Relaxed point defects in Zn3PI3 (Pm)

Each is one defect in a periodic cell, named by the atoms that it adds and removes. Nearby atoms may have rearranged, and its site needn't be the most stable one. Unless it was free, the lattice is the bulk crystal's, which may come from another functional.

One I vacancy (I23P8Zn24, charge -1), relaxed in r2SCAN+rVV10:
55
Lattice="7.1237 -8.2242 6.9795 7.1237 8.2242 6.9795 -7.3882 -8.2242 6.7343" pbc="T T T"
Zn 1.937 -4.143 3.714
Zn 1.926 -0.003 3.717
I -1.606 -2.062 5.912
I 5.698 -6.187 5.988
P 2.081 -4.131 5.999
I 5.655 -2.068 6.006
P 2.075 -0.002 6.002
I 5.655 2.065 6.006
I 5.699 6.181 5.986
I -1.51 -6.282 6.1
Zn -4.233 -6.164 6.5
Zn 2.871 -2.07 6.641
Zn 2.87 2.067 6.64
Zn 2.913 -6.177 6.702
Zn -0.064 -4.159 6.806
Zn -0.065 0 6.803
Zn 0.416 -8.23 7.878
I -4.055 -10.277 9.328
I -4.058 -6.177 9.326
I 3.236 -10.307 9.441
I 3.233 -6.148 9.437
I -0.503 -4.164 9.415
I 3.195 -2.047 9.431
I 3.193 2.047 9.429
I 6.727 -8.224 9.503
I 6.726 -4.132 9.513
I 6.675 -0.005 9.526
I 6.726 4.121 9.512
Zn 1.11 -8.226 10.211
Zn 1.846 -12.318 10.557
Zn 1.849 -4.133 10.557
Zn 1.81 -0.001 10.593
Zn 9.061 -4.084 10.693
Zn 8.95 0 10.827
P 1.769 -8.226 12.54
P 1.971 -12.358 12.847
P 1.972 -4.094 12.847
I 5.517 -6.164 12.89
P 2.009 -0.003 12.874
P 9.204 -4.095 12.978
I 5.617 -1.941 13.08
P 9.158 -0.002 13.106
Zn 2.645 -10.214 13.325
Zn 2.644 -6.238 13.326
Zn 2.891 -2.064 13.482
Zn -0.165 -12.368 13.657
Zn -0.199 -8.225 13.695
Zn -0.164 -4.086 13.658
Zn 10.038 -2.051 13.682
Zn -0.13 -0.003 13.668
Zn 7.061 -4.068 13.786
I 2.962 -10.232 16.227
I 2.966 -6.216 16.228
I 6.601 -8.226 16.377
I 6.617 -4.064 16.396

One P vacancy (I24P7Zn24, charge +3), relaxed in r2SCAN+rVV10:
55
Lattice="7.1237 -8.2242 6.9795 7.1237 8.2242 6.9795 -7.3882 -8.2242 6.7343" pbc="T T T"
Zn 1.945 -4.089 3.68
I -1.567 -6.157 5.877
I -1.588 -2.073 5.851
I 5.612 -6.133 6.017
P 2.01 -4.166 5.976
I 5.684 -2.046 6.026
I 5.684 2.046 6.024
I 5.611 6.132 6.019
Zn -4.244 -6.108 6.488
Zn 2.837 -6.205 6.682
Zn -0.067 -8.225 6.861
Zn -0.066 -4.137 6.911
Zn 3.384 -2.741 7
Zn 3.383 2.74 7
Zn -5.331 -8.226 8.601
I -3.949 -10.32 9.33
I -3.949 -6.131 9.329
I 3.173 -10.273 9.435
I -0.562 -8.224 9.413
I 3.172 -6.175 9.436
I -0.558 -4.057 9.43
I 6.733 -8.226 9.497
I 6.724 -4.146 9.545
I 3.222 -2.057 9.534
I 3.226 2.057 9.535
I 6.724 4.147 9.548
I 6.679 -0.003 9.559
Zn 1.75 -12.244 10.6
Zn 1.756 -8.225 10.574
Zn 1.749 -4.205 10.602
Zn 9.068 -4.137 10.658
Zn 1.864 0.001 10.665
Zn 9.015 0 10.71
I 5.533 -6.153 12.831
P 1.938 -12.336 12.867
P 1.945 -8.225 12.857
P 1.937 -4.113 12.869
I 5.557 -2.067 12.851
P 9.132 -4.061 12.955
P 1.936 -0.001 13.002
P 9.163 0 12.984
Zn 2.881 -2.117 13.467
Zn 2.669 -10.284 13.561
Zn 2.668 -6.166 13.561
Zn -0.159 -12.425 13.734
Zn -0.161 -4.024 13.735
Zn 9.955 -2.02 13.661
Zn -0.121 -8.225 13.803
Zn 7.055 -4.088 13.888
Zn 6.088 -8.224 14.177
I 3.032 -10.269 16.293
I 3.033 -6.18 16.292
I 6.565 -4.169 16.408
I 6.575 -8.222 16.628
Zn 6.777 -8.226 20.553

One P vacancy (I24P7Zn24, charge -3), relaxed in r2SCAN+rVV10:
55
Lattice="7.1237 -8.2242 6.9795 7.1237 8.2242 6.9795 -7.3882 -8.2242 6.7343" pbc="T T T"
Zn 0.13 0 0.25
Zn 1.955 -4.132 3.629
Zn 2.433 0.01 4.852
I -1.643 -6.217 5.838
P 2.02 -4.232 5.909
I -1.62 -2.061 5.92
I 5.59 -2.026 6.021
I 5.598 2.029 6.017
I 5.668 -6.188 6.091
I 5.666 6.189 6.086
Zn 2.14 -1.983 6.351
Zn 2.103 1.982 6.368
Zn 2.913 -6.194 6.649
Zn -4.441 -6.136 6.621
Zn -0.127 -4.138 6.7
Zn 1.067 -0.014 7.258
I -3.997 -10.413 9.24
I -3.998 -6.041 9.241
I -0.496 -4.13 9.337
I 3.198 -10.282 9.417
I -0.523 -8.226 9.359
I 3.192 -6.165 9.416
I 6.71 -4.094 9.479
I 3.181 -2.021 9.507
I 6.763 -0.009 9.454
I 3.178 2.016 9.501
I 6.712 4.077 9.476
I 6.901 -8.234 9.741
Zn 1.812 -12.418 10.555
Zn 1.81 -8.225 10.553
Zn 9.076 -4.096 10.614
Zn 1.807 -4.03 10.558
Zn 1.726 -0.003 10.699
Zn 9.075 -0.001 10.676
P 1.898 -12.324 12.835
P 1.968 -8.224 12.83
P 1.902 -4.121 12.837
I 5.478 -1.997 12.818
I 5.502 -6.157 12.894
P 9.143 -3.993 12.895
P 1.921 0.002 12.97
P 9.198 0 12.965
Zn 2.84 -10.297 13.398
Zn 2.839 -6.15 13.398
Zn -0.204 -8.222 13.55
Zn -0.242 -12.226 13.616
Zn -0.238 -4.216 13.615
Zn 2.682 -2.084 13.601
Zn 10.035 -2.029 13.631
Zn 6.992 -4.077 13.677
Zn 7.05 0.003 13.74
I 3.063 -10.24 16.247
I 3.066 -6.215 16.244
I 6.63 -4.1 16.316
I 6.55 -8.227 16.506

One P vacancy (I24P7Zn24, charge +1), relaxed in r2SCAN+rVV10:
55
Lattice="7.1237 -8.2242 6.9795 7.1237 8.2242 6.9795 -7.3882 -8.2242 6.7343" pbc="T T T"
Zn 1.964 -4.105 3.679
Zn 1.624 -0.034 4.014
I -1.617 -2.06 5.802
I -1.651 -6.169 5.974
I 5.611 -6.148 5.977
P 1.953 -4.166 5.979
I 5.632 -2.021 6.003
I 5.637 2.035 6
I 5.608 6.148 5.968
Zn 0.497 -0.051 6.165
Zn -4.425 -6.181 6.562
Zn 2.836 -6.185 6.687
Zn -0.167 -4.048 6.843
Zn 3.266 -2.65 6.967
Zn 3.297 2.699 6.996
I 3.135 -10.282 9.438
I -4.2 -10.183 9.404
I -0.567 -8.223 9.434
I 6.583 -8.221 9.414
I -4.211 -6.28 9.412
I 3.144 -6.163 9.437
I -0.554 -4.051 9.426
I 6.717 -4.095 9.534
I 3.3 -2.078 9.513
I 3.304 2.093 9.529
I 6.727 4.1 9.521
I 6.708 0.001 9.572
Zn 1.723 -0.003 10.541
Zn 1.756 -12.296 10.623
Zn 1.754 -8.225 10.6
Zn 1.761 -4.146 10.61
Zn 9.082 -4.134 10.662
Zn 9.068 0.003 10.706
I 5.517 -6.185 12.787
P 1.891 0.002 12.816
P 1.934 -12.325 12.903
P 1.95 -8.222 12.879
P 1.946 -4.117 12.889
I 5.485 -2.064 12.949
P 9.078 -4.055 12.962
P 9.146 0.011 12.991
Zn 2.787 -10.275 13.528
Zn 2.806 -6.169 13.509
Zn 2.716 -2.039 13.523
Zn -0.249 -0.009 13.622
Zn -0.193 -12.39 13.713
Zn -0.179 -4.046 13.7
Zn 9.936 -2.025 13.661
Zn -0.13 -8.216 13.789
Zn 6.961 -4.201 13.831
Zn 7.021 0 13.826
I 6.951 -8.224 15.802
I 3.072 -10.276 16.301
I 3.078 -6.179 16.294
I 6.568 -4.175 16.411

One P vacancy (I24P7Zn24, charge -1), relaxed in r2SCAN+rVV10:
55
Lattice="7.1237 -8.2242 6.9795 7.1237 8.2242 6.9795 -7.3882 -8.2242 6.7343" pbc="T T T"
Zn 0.131 -0.026 0.14
Zn 1.927 -4.215 3.64
Zn 2.112 -0.283 4.118
Zn 2.749 -1.857 5.808
I -1.606 -6.122 5.906
P 2.069 -4.084 5.93
I 5.657 -2.062 6.006
I -1.476 -1.875 5.997
I 5.71 -6.183 6.107
I 5.545 1.984 6.057
I 5.657 6.193 6.093
Zn -4.365 -6.18 6.631
Zn 2.919 -6.116 6.629
Zn -0.058 -4.002 6.774
Zn 2.179 2.023 6.92
Zn 0.384 0.487 7.119
I -3.94 -10.513 9.152
I 3.035 -1.983 9.279
I -0.525 -8.269 9.368
I -4.104 -6.295 9.446
I 3.187 -6.167 9.41
I -0.567 -4.188 9.357
I 3.212 -10.287 9.459
I 6.715 -4.131 9.539
I 6.739 -0.052 9.488
I 3.215 2.039 9.533
I 6.712 4.069 9.476
I 6.891 -8.281 9.711
Zn 1.784 -4.036 10.487
Zn 1.825 -12.366 10.642
Zn 1.799 -8.225 10.566
Zn 9.054 -4.184 10.718
Zn 9.053 -0.051 10.697
Zn 1.755 -0.031 10.659
P 1.964 -8.237 12.848
P 1.872 -4.132 12.772
I 5.509 -1.972 12.793
P 1.988 -12.326 12.929
I 5.465 -6.079 12.89
P 1.956 -0.009 12.937
P 9.194 -4.076 13.001
P 9.217 0.035 12.983
Zn 2.758 -6.151 13.427
Zn 2.873 -10.264 13.498
Zn 2.706 -2.112 13.489
Zn -0.189 -8.186 13.619
Zn -0.257 -4.21 13.603
Zn -0.166 -12.291 13.706
Zn 7.016 -4.001 13.723
Zn 10.008 -2.022 13.674
Zn 7.071 0.05 13.767
I 3.054 -6.269 16.25
I 3.054 -10.35 16.32
I 6.662 -4.157 16.36
I 6.522 -8.269 16.51

One interstitial I atom (I25P8Zn24, charge +1), loosely relaxed in r2SCAN+rVV10:
57
Lattice="7.1237 -8.2242 6.9795 7.1237 8.2242 6.9795 -7.3882 -8.2242 6.7343" pbc="T T T"
I -0.245 -0.712 2.513
Zn 1.992 -4.139 3.746
Zn 2.148 -0.074 3.757
I -1.613 -6.175 5.904
I -1.606 -2.073 5.922
I 5.638 -6.172 6.031
P 2.068 -4.12 6.028
I 5.6 -2.001 5.959
P 2.06 -0.002 6.033
I 5.636 2.062 6
I 5.608 6.114 5.974
Zn -4.392 -6.179 6.615
Zn 2.831 -6.179 6.702
Zn 2.822 -2.063 6.715
Zn 2.861 2.047 6.709
Zn -0.069 -4.137 6.825
Zn -0.08 -0.011 6.831
I -3.942 -10.36 9.327
I -0.517 -8.262 9.393
I -3.885 -6.192 9.353
I -0.528 -4.109 9.399
I 3.183 -10.293 9.453
I 3.095 -6.184 9.455
I 6.917 -3.181 9.48
I 3.171 -2.064 9.455
I 6.797 0.233 9.511
I 3.218 2.046 9.457
I 6.766 3.984 9.52
I 6.916 -6.026 9.603
Zn 1.839 -12.36 10.62
Zn 1.775 -8.253 10.608
Zn 1.767 -4.109 10.613
Zn 1.84 0.006 10.618
Zn 9.301 -4.067 10.736
Zn 9.155 0.015 10.729
P 1.964 -12.344 12.913
P 1.94 -8.243 12.889
P 1.936 -4.118 12.891
I 5.505 -2.057 12.905
P 1.961 -0.008 12.908
I 5.444 -6.185 13.032
P 9.182 -4.129 13.011
P 9.193 -0.016 13.011
Zn -0.23 -12.25 13.491
Zn -0.227 -0.079 13.516
Zn 2.765 -10.281 13.556
Zn -0.213 -8.201 13.612
Zn 2.701 -6.179 13.563
Zn -0.209 -4.128 13.638
Zn 2.748 -2.073 13.551
Zn 9.955 -2.072 13.696
Zn 7.036 -4.12 13.8
Zn 7.051 0.004 13.797
I 3.229 -10.209 16.311
I 3.116 -6.165 16.33
I 6.656 -8.22 16.407
I 6.655 -4.14 16.404

One interstitial I atom (I25P8Zn24, charge -1), loosely relaxed in r2SCAN+rVV10:
57
Lattice="7.1237 -8.2242 6.9795 7.1237 8.2242 6.9795 -7.3882 -8.2242 6.7343" pbc="T T T"
I -0.26 -0.248 2.425
Zn 1.956 -4.105 3.685
Zn 2.015 0.016 3.695
I -1.393 -2.057 5.674
I 5.636 -6.28 5.875
I 5.625 2.157 5.87
I 5.623 6.164 5.933
I -1.616 -6.105 5.953
P 2.154 -4.128 5.97
P 2.184 -0.005 5.98
I 5.712 -2.074 6.126
Zn 2.898 -6.199 6.627
Zn -4.418 -6.126 6.555
Zn 2.968 -2.075 6.631
Zn 2.918 2.057 6.681
Zn 0.019 -4.043 6.767
Zn 0.043 -0.088 6.767
Zn 7.115 0.133 7.024
Zn 7.13 -4.258 7.051
I -3.977 -10.28 9.318
I -4.115 -6.041 9.323
I 3.056 -10.261 9.395
I -0.673 -8.232 9.371
I 3.01 -6.331 9.418
I 6.315 -4.972 9.445
I -0.358 -4.117 9.36
I 3.393 -2.072 9.423
I 6.392 0.775 9.435
I 6.789 4.321 9.421
I 3.159 2.288 9.457
I 7.983 -2.124 9.629
Zn 1.611 -8.307 10.627
Zn 1.931 -4.093 10.552
Zn 2.101 0.038 10.577
Zn 1.679 -12.246 10.68
Zn 8.832 0.091 10.661
Zn 8.624 -4.353 10.755
P 1.994 -4.096 12.838
I 5.549 -2.09 12.831
P 1.838 -8.261 12.896
P 2.044 -0.001 12.86
P 9.135 0.018 12.931
P 1.874 -12.288 12.96
I 5.491 -6.26 12.984
P 9.099 -4.183 12.987
Zn 2.662 -6.202 13.487
Zn 2.823 -2.061 13.546
Zn 9.886 -2.08 13.477
Zn -0.141 -0.055 13.54
Zn -0.172 -4.068 13.575
Zn 2.634 -10.253 13.83
Zn 7.021 0.019 13.788
Zn 7.006 -4.175 13.888
I 4.041 -10.02 15.962
I 2.983 -6.193 16.266
I 6.951 -8.088 16.359
I 6.488 -4.056 16.437

I in place of one P atom (I25P7Zn24, charge +2), relaxed in r2SCAN+rVV10:
56
Lattice="7.1237 -8.2242 6.9795 7.1237 8.2242 6.9795 -7.3882 -8.2242 6.7343" pbc="T T T"
Zn 1.976 0.003 3.195
Zn 1.921 -4.146 3.705
I -1.593 -6.163 5.896
I -1.618 -2.089 5.852
I 5.643 -6.165 6.016
P 2.036 -4.179 5.99
I 5.687 -2.054 6.01
I 2.048 0.001 5.99
I 5.687 2.057 6.01
I 5.642 6.167 6.015
Zn -4.33 -6.161 6.488
Zn 2.877 -6.206 6.678
Zn -0.067 -4.144 6.864
Zn 3.217 -2.48 6.879
Zn 3.219 2.484 6.88
I -4.012 -10.321 9.314
I -4.012 -6.122 9.315
I 3.164 -10.276 9.437
I -0.553 -8.225 9.396
I 3.165 -6.169 9.437
I -0.545 -4.078 9.408
I 6.669 -8.222 9.494
I 6.726 -4.131 9.521
I 3.224 -2.066 9.493
I 6.697 0.003 9.542
I 3.223 2.068 9.493
I 6.724 4.134 9.521
Zn 1.762 -12.274 10.596
Zn 1.764 -8.223 10.572
Zn 1.763 -4.172 10.597
Zn 1.813 0.001 10.61
Zn 9.045 -4.074 10.684
Zn 9.032 0.001 10.707
I 5.506 -6.135 12.833
P 1.947 -12.337 12.869
P 1.939 -8.223 12.855
P 1.947 -4.109 12.87
I 5.53 -2.06 12.876
P 1.951 0.001 12.89
P 9.159 -4.044 12.969
P 9.18 0.001 12.983
Zn 2.689 -10.277 13.548
Zn 2.688 -6.169 13.548
Zn 2.794 -2.061 13.468
Zn -0.219 0 13.615
Zn -0.169 -12.41 13.7
Zn -0.169 -4.036 13.7
Zn 10 -2.016 13.657
Zn -0.147 -8.224 13.758
Zn 7.056 -4.079 13.843
Zn 7.059 0.001 13.811
Zn 6.583 -8.225 13.917
I 3.044 -10.272 16.287
I 3.042 -6.175 16.287
I 6.577 -4.144 16.388
I 6.584 -8.224 16.456

P in place of one Zn atom (I24P9Zn23, charge +3), loosely relaxed in r2SCAN+rVV10:
56
Lattice="7.1237 -8.2242 6.9795 7.1237 8.2242 6.9795 -7.3882 -8.2242 6.7343" pbc="T T T"
Zn 1.997 0.106 3.599
Zn 1.886 -4.099 3.755
I -1.544 -6.168 5.872
I -1.512 -2.024 5.89
I 5.258 2.057 5.895
I 5.684 -6.167 6.031
P 2.087 -4.06 6.035
I 5.659 -2.076 6.022
P 2.039 0.149 5.987
I 5.659 6.191 6.02
Zn -4.291 -6.167 6.354
P 2.902 2.056 6.615
Zn -7.27 -8.147 6.733
Zn 2.878 -6.168 6.672
Zn 2.975 -2.028 6.731
Zn -0.031 -8.233 6.882
Zn -0.032 -4.102 6.881
I 3.09 2.055 9.126
I -4.012 -6.167 9.183
I -4.086 -10.263 9.362
I 3.204 -10.278 9.441
I -0.547 -8.239 9.444
I 3.178 -6.168 9.442
I -0.548 -4.099 9.445
I 3.205 -2.059 9.44
I 6.674 0.027 9.534
I 6.675 4.084 9.532
I 6.751 -8.217 9.554
I 6.753 -4.118 9.558
Zn 1.623 -12.067 10.63
Zn 1.779 -8.179 10.588
Zn 1.779 -4.157 10.587
Zn 9.122 -4.219 10.58
Zn 1.623 -0.268 10.627
Zn 9.01 -0.013 10.734
I 5.461 -6.169 12.833
P 1.981 -12.311 12.858
P 1.98 -8.232 12.872
P 1.982 -4.103 12.871
I 5.614 -2.086 12.871
P 1.983 -0.023 12.854
P 9.164 -4.262 12.968
P 9.212 -0.051 13.014
Zn 2.852 -10.274 13.527
Zn 2.852 -2.06 13.524
Zn 2.649 -6.167 13.63
Zn -0.147 -12.413 13.717
Zn 10.1 -2.083 13.712
Zn -0.023 -8.58 13.844
Zn 6.962 -8.124 13.813
Zn 6.963 -4.212 13.813
Zn -0.021 -3.753 13.844
I 3.038 -10.3 16.344
I 3.002 -6.167 16.337
I 6.524 -8.194 16.366
I 6.526 -4.143 16.367

P in place of one Zn atom (I24P9Zn23, charge +1), loosely relaxed in r2SCAN+rVV10:
56
Lattice="7.1237 -8.2242 6.9795 7.1237 8.2242 6.9795 -7.3882 -8.2242 6.7343" pbc="T T T"
Zn 1.882 -4.093 3.726
Zn 1.929 0.116 3.711
I -1.58 -6.167 5.886
I -1.551 -2.058 5.881
P 2.118 -4.047 6.003
I 5.652 -2.031 6.046
I 5.651 6.143 6.045
I 5.674 -6.168 6.052
P 1.956 0.178 6.06
Zn -4.362 -6.168 6.472
Zn 2.884 -6.165 6.636
Zn -7.322 -8.224 6.736
Zn 2.917 -1.951 6.682
P 3.012 2.06 6.682
Zn -0.01 -4.108 6.81
I -4.014 -6.167 9.31
I 3.165 -10.309 9.434
I -4.11 -10.214 9.379
I -0.505 -8.286 9.355
I 3.158 -6.17 9.424
I -0.508 -4.054 9.355
I 3.165 -2.026 9.434
I 2.984 2.054 9.383
I 6.703 0.017 9.493
I 6.698 4.09 9.493
I 6.715 -8.216 9.562
I 6.716 -4.121 9.564
Zn 1.67 -12.227 10.616
Zn 1.786 -8.209 10.606
Zn 1.784 -4.129 10.605
Zn 1.666 -0.109 10.614
Zn 9.054 -4.224 10.69
Zn 9.009 -0.015 10.708
I -1.244 -6.171 12.479
I 5.469 -6.167 12.835
P 1.934 -12.33 12.882
P 2.042 -8.27 12.881
P 2.038 -4.067 12.88
I 5.572 -2.052 12.862
P 1.934 -0.006 12.88
P 9.079 -4.285 13.039
P 9.243 -0.061 12.985
Zn 2.824 -10.313 13.545
Zn 2.709 -6.167 13.538
Zn 2.824 -2.023 13.542
Zn -0.2 -12.335 13.716
Zn -0.09 -8.237 13.681
Zn -0.094 -4.103 13.681
Zn 10.043 -2.157 13.661
Zn 6.917 -8.168 13.838
Zn 6.917 -4.166 13.84
Zn 7.114 -0.002 13.789
I 3.011 -6.167 16.309
I 3.013 -10.344 16.359
I 6.482 -8.227 16.397
I 6.485 -4.112 16.401
